Relaxed structures: Cmc21 Bi2GeO5(100) on Fm-3m Mg2Si(111)

3 cells of Bi2GeO5(100) on 5 of Mg2Si(111), with [01-1] along [1-21]; the film is strained by +1.4% and −3.1% in the plane and +1.1% along its normal. The learned potential PET-MAD placed the film on the substrate, for up to three pairs of terminations. DFT then relaxed up to 6 Å on each side of the interface, with the rest of the substrate held and the rest of the film rigid, and the same atoms of each slab alone.

The interface (36 Bi, 18 Ge, 70 Mg, 90 O and 35 Si atoms), relaxed in r2SCAN+rVV10:
249
Lattice="0 7.7426 0 -11.1754 -3.8713 0 0 0 64" pbc="T T F"
Mg -6.705 -1.288 7.752
Mg -8.94 2.584 7.752
Mg -4.47 2.584 7.752
Mg 0 2.583 7.752
Mg -2.235 6.455 7.752
Si -8.94 0.001 8.43
Si -4.47 0.001 8.43
Si 0 0.001 8.43
Si -6.705 3.872 8.43
Si -2.235 3.872 8.43
Mg -8.939 -2.58 9.421
Mg -11.174 1.291 9.421
Mg -6.704 1.291 9.421
Mg -2.234 1.291 9.421
Mg -4.469 5.163 9.421
Mg -8.939 0 11.201
Mg -4.469 0 11.201
Mg 0.001 0 11.201
Mg -6.704 3.872 11.201
Mg -2.234 3.872 11.201
Si -8.94 -2.58 12.133
Si -6.705 1.291 12.133
Si -2.235 1.291 12.133
Si -4.47 5.162 12.133
Si 0.001 5.162 12.133
Mg -6.705 -1.29 13.029
Mg -8.94 2.581 13.029
Mg -4.47 2.581 13.029
Mg 0 2.581 13.029
Mg -2.235 6.452 13.029
Mg -8.94 -2.581 14.854
Mg -6.705 1.29 14.854
Mg -2.235 1.29 14.854
Mg -4.47 5.162 14.854
Mg 0 5.162 14.854
Si -6.705 -1.29 15.767
Si -8.94 2.581 15.767
Si -4.47 2.581 15.767
Si 0 2.581 15.767
Si -2.235 6.452 15.767
Mg -8.94 0 16.679
Mg -4.47 0 16.679
Mg 0 0 16.679
Mg -6.705 3.871 16.679
Mg -2.235 3.871 16.679
Mg -6.705 -1.29 18.504
Mg -8.94 2.581 18.504
Mg -4.47 2.581 18.504
Mg 0 2.581 18.504
Mg -2.235 6.452 18.504
Si -8.94 0 19.417
Si -4.47 0 19.417
Si 0 0 19.417
Si -6.705 3.871 19.417
Si -2.235 3.871 19.417
Mg -8.94 -2.581 20.329
Mg -6.705 1.29 20.329
Mg -2.235 1.29 20.329
Mg -4.47 5.162 20.329
Mg 0 5.162 20.329
Mg -8.94 0 22.154
Mg -4.47 0 22.154
Mg 0 0 22.154
Mg -6.705 3.871 22.154
Mg -2.235 3.871 22.154
Si -8.94 -2.581 23.067
Si -6.705 1.29 23.067
Si -2.235 1.29 23.067
Si -4.47 5.162 23.067
Si 0 5.162 23.067
Mg -6.705 -1.29 23.979
Mg -8.94 2.581 23.979
Mg -4.47 2.581 23.979
Mg 0 2.581 23.979
Mg -2.235 6.452 23.979
Mg -8.94 -2.581 25.804
Mg -6.705 1.29 25.804
Mg -2.235 1.29 25.804
Mg -4.47 5.162 25.804
Mg 0 5.162 25.804
Si -11.168 -1.291 26.701
Si -6.706 -1.292 26.732
Si -8.936 2.552 26.71
Si -2.264 6.44 26.688
Si -4.455 2.622 26.761
Mg -8.933 -0.041 27.572
Mg -2.195 3.892 27.629
Mg -0.049 7.711 27.572
Mg -4.471 0.058 27.665
Mg -6.71 3.866 27.686
Mg -8.947 2.63 29.393
Mg -0.009 2.567 29.44
Mg -6.668 -1.342 29.493
Mg -2.319 6.445 29.472
Mg -4.469 2.715 29.594
Si -0.116 -0.019 30.207
Si -4.475 0.074 30.344
Si -8.94 -0.113 30.404
Si -2.087 3.946 30.42
Si -6.804 3.895 30.485
Mg -6.67 1.313 31.179
Mg -2.264 1.29 31.228
Mg -9.21 -2.805 31.283
Mg -10.916 1.553 31.335
Mg -4.691 5.434 31.632
O -3.88 4.209 32.988
O -7.123 1.025 33.076
O -1.887 1.784 33.086
O -9.818 -2.891 33.193
O -5.539 -1.492 33.239
Bi -8.876 -0.307 33.153
O -9.98 1.619 33.152
Bi -1.834 3.878 33.268
Bi -8.521 3.015 33.948
Bi -0.474 0.577 34.225
Bi -5.481 0.289 34.335
Bi -5.019 4.644 34.693
O -0.157 2.357 35.34
O -3.883 6.336 35.413
O -6.769 -0.973 35.485
O -7.371 1.981 35.578
O -10.007 3.249 35.613
O -3.242 3.424 35.579
O -1.292 5.976 36.435
O -2.546 0.742 36.577
O -10.043 0.598 36.724
Ge -10.482 -1.123 36.807
Ge -10.737 2.223 36.83
Ge -2.86 6.722 36.782
O -8.964 -2.035 36.868
Ge -3.386 2.299 36.877
Ge -7.251 -1.695 36.968
O -5.11 1.808 36.982
Ge -6.697 2.618 37.015
O -6.475 4.414 37.011
O -0.031 2.423 38.35
O -10.559 2.829 38.45
O -3.471 6.346 38.359
O -6.852 -0.967 38.48
O -3.072 2.856 38.496
O -7.36 2.328 38.576
Bi -5.046 0.293 39.523
Bi -8.606 0.487 39.545
Bi -1.156 0.487 39.545
Bi -8.771 4.165 39.523
Bi -1.321 4.165 39.523
Bi -4.881 4.359 39.545
O -10.585 -3.349 40.819
O -5.07 -1.495 40.781
O -6.859 0.523 40.819
O -8.795 2.377 40.781
O -1.345 2.377 40.781
O -3.134 4.394 40.819
O -8.72 -1.411 40.855
O -10.661 0.442 40.894
O -3.21 0.442 40.894
O -4.994 2.46 40.855
O -6.935 4.313 40.894
O -1.269 6.331 40.855
Bi -10.472 -1.448 42.125
Bi -6.747 2.424 42.125
Bi -3.022 6.295 42.125
Bi -6.909 -1.644 42.154
Bi -10.634 2.227 42.154
Bi -3.184 2.227 42.154
O -8.699 -2.853 43.271
O -9.298 0.43 43.268
O -1.848 0.43 43.268
O -4.974 1.019 43.271
O -5.573 4.302 43.268
O -1.249 4.89 43.271
O -4.464 -1.333 44.804
O -7.031 -0.125 44.805
Ge -5.284 0.266 44.801
Ge -8.574 0.773 44.802
Ge -1.124 0.773 44.802
O -8.19 2.539 44.804
O -0.739 2.538 44.804
O -10.756 3.746 44.805
O -3.306 3.746 44.805
Ge -9.009 4.137 44.801
Ge -1.559 4.137 44.801
Ge -4.849 4.645 44.802
O -8.696 -2.846 46.328
O -9.3 0.431 46.336
O -1.85 0.431 46.336
O -4.971 1.026 46.328
O -5.575 4.303 46.336
O -1.246 4.897 46.328
Bi -6.908 -1.642 47.448
Bi -10.633 2.229 47.448
Bi -3.183 2.229 47.448
Bi -10.469 -1.448 47.47
Bi -6.744 2.423 47.47
Bi -3.018 6.294 47.47
O -8.722 -1.413 48.744
O -10.658 0.441 48.706
O -3.207 0.441 48.706
O -4.997 2.458 48.744
O -6.932 4.312 48.706
O -1.272 6.33 48.744
O -10.582 -3.347 48.78
O -5.073 -1.494 48.819
O -6.857 0.524 48.78
O -8.798 2.378 48.819
O -1.348 2.378 48.819
O -3.132 4.396 48.78
Bi -5.047 0.292 50.079
Bi -8.61 0.488 50.05
Bi -1.159 0.488 50.05
Bi -8.772 4.163 50.079
Bi -1.322 4.163 50.079
Bi -4.884 4.359 50.05
O -10.916 -1.387 51.069
O -6.864 -1.136 51.078
O -7.19 2.485 51.069
O -10.589 2.735 51.078
O -3.139 2.735 51.078
O -3.465 6.356 51.069
Ge -7.135 -1.591 52.736
Ge -10.463 -1.12 52.726
Ge -10.86 2.28 52.736
Ge -3.409 2.28 52.736
Ge -6.738 2.752 52.726
Ge -3.013 6.623 52.726
O -8.882 -1.863 53.029
O -10.189 0.645 53.017
O -2.739 0.645 53.017
O -5.157 2.008 53.029
O -6.464 4.517 53.017
O -1.432 5.88 53.029
O -6.689 -0.344 53.85
O -10.415 3.528 53.85
O -2.964 3.528 53.85
O -7.94 2.242 53.856
O -0.489 2.242 53.856
O -4.214 6.113 53.856
Bi -8.446 0.64 55.341
Bi -0.995 0.64 55.341
Bi -4.721 4.511 55.341
Bi -5.12 0.122 55.36
Bi -8.845 3.994 55.36
Bi -1.395 3.994 55.36
O -10.407 -2.68 56.23
O -5.735 -1.639 56.226
O -6.682 1.192 56.23
O -9.46 2.232 56.226
O -2.01 2.232 56.226
O -2.957 5.063 56.23

The strained slab of Cmc21 Bi2GeO5(100) alone (36 Bi, 18 Ge and 90 O atoms), relaxed in r2SCAN+rVV10:
144
Lattice="0 7.7426 0 -11.1754 -3.8713 0 0 0 38.4" pbc="T T F"
O -5.412 -1.285 7.644
O -7.138 0.934 7.613
Bi -8.336 -1.12 7.749
O -1.307 2.371 7.733
O -2.766 5.052 7.834
O -9.677 -2.736 8.199
O -9.687 0.334 8.4
Bi -8.738 2.242 8.465
Bi -0.461 0.75 8.727
Bi -4.596 4.801 8.66
Bi -5.534 0.401 8.844
Bi -1.237 4.06 8.904
O -7.122 -0.915 9.761
O -7.378 2.002 10.073
O -10.25 2.871 10.056
O -3.026 3.327 10.101
O -4.2 -1.449 10.2
O -0.397 2.138 10.371
O -2.637 0.639 11.236
O -6.371 4.476 11.223
O -1.479 5.801 11.221
Ge -7.248 -1.717 11.329
O -8.951 -2.173 11.414
O -5.1 1.91 11.439
Ge -3.348 2.265 11.429
Ge -3.028 6.651 11.44
O -10.179 0.487 11.545
Ge -10.881 2.123 11.471
Ge -6.673 2.738 11.467
Ge -10.447 -1.263 11.594
O -6.823 -0.908 12.796
O -7.36 2.445 13.024
O -10.608 2.862 13.015
O -3.045 2.854 13.037
O -3.569 6.311 13.054
O -11.011 -1.554 13.201
Bi -5.048 0.283 14.095
Bi -8.608 0.477 14.118
Bi -1.158 0.477 14.118
Bi -8.773 4.154 14.095
Bi -1.322 4.154 14.095
Bi -4.883 4.348 14.118
O -10.587 -3.359 15.392
O -5.072 -1.505 15.354
O -8.721 -1.421 15.427
O -6.861 0.513 15.392
O -8.797 2.366 15.354
O -4.996 2.45 15.427
O -1.347 2.366 15.354
O -3.136 4.384 15.392
O -1.271 6.321 15.427
O -10.662 0.432 15.466
O -3.212 0.432 15.466
O -6.937 4.303 15.466
Bi -6.911 -1.654 16.727
Bi -10.474 -1.458 16.698
Bi -10.636 2.217 16.727
Bi -3.186 2.217 16.727
Bi -6.749 2.413 16.698
Bi -3.024 6.285 16.698
O -8.701 -2.863 17.843
O -9.3 0.42 17.841
O -1.85 0.42 17.841
O -4.976 1.009 17.843
O -5.575 4.292 17.841
O -1.251 4.88 17.843
O -4.466 -1.343 19.377
O -7.033 -0.135 19.378
Ge -5.286 0.256 19.373
Ge -8.576 0.763 19.375
Ge -1.126 0.763 19.375
O -8.191 2.528 19.377
O -0.741 2.528 19.377
O -10.758 3.736 19.378
O -3.308 3.736 19.378
Ge -9.011 4.127 19.373
Ge -1.561 4.127 19.373
Ge -4.851 4.635 19.375
O -8.698 -2.856 20.9
O -9.302 0.421 20.908
O -1.852 0.421 20.908
O -4.973 1.015 20.9
O -5.577 4.292 20.908
O -1.248 4.887 20.9
Bi -6.91 -1.653 22.02
Bi -10.471 -1.458 22.042
Bi -10.635 2.219 22.02
Bi -3.185 2.219 22.02
Bi -6.745 2.413 22.042
Bi -3.02 6.284 22.042
O -8.724 -1.423 23.317
O -10.659 0.431 23.278
O -3.209 0.431 23.278
O -4.999 2.448 23.317
O -6.934 4.302 23.278
O -1.274 6.32 23.317
O -10.584 -3.357 23.352
O -5.075 -1.504 23.391
O -6.859 0.514 23.352
O -8.8 2.368 23.391
O -1.35 2.368 23.391
O -3.134 4.386 23.352
Bi -8.611 0.478 24.622
Bi -1.161 0.478 24.622
Bi -4.886 4.349 24.622
Bi -5.049 0.281 24.652
Bi -8.774 4.153 24.652
Bi -1.323 4.153 24.652
O -10.918 -1.397 25.641
O -6.866 -1.146 25.65
O -7.192 2.475 25.641
O -10.591 2.725 25.65
O -3.141 2.725 25.65
O -3.467 6.346 25.641
Ge -7.136 -1.601 27.308
Ge -10.465 -1.13 27.298
Ge -10.862 2.27 27.308
Ge -3.411 2.27 27.308
Ge -6.74 2.741 27.298
Ge -3.015 6.613 27.298
O -8.884 -1.873 27.602
O -10.191 0.635 27.589
O -2.741 0.635 27.589
O -5.159 1.998 27.602
O -6.466 4.507 27.589
O -1.434 5.87 27.602
O -6.691 -0.354 28.422
O -7.941 2.232 28.429
O -0.491 2.232 28.429
O -10.417 3.518 28.422
O -2.966 3.518 28.422
O -4.216 6.103 28.429
Bi -5.122 0.112 29.932
Bi -8.447 0.63 29.913
Bi -0.997 0.63 29.913
Bi -8.847 3.984 29.932
Bi -1.397 3.984 29.932
Bi -4.722 4.501 29.913
O -10.409 -2.69 30.803
O -5.737 -1.649 30.798
O -6.684 1.182 30.803
O -9.462 2.222 30.798
O -2.012 2.222 30.798
O -2.958 5.053 30.803
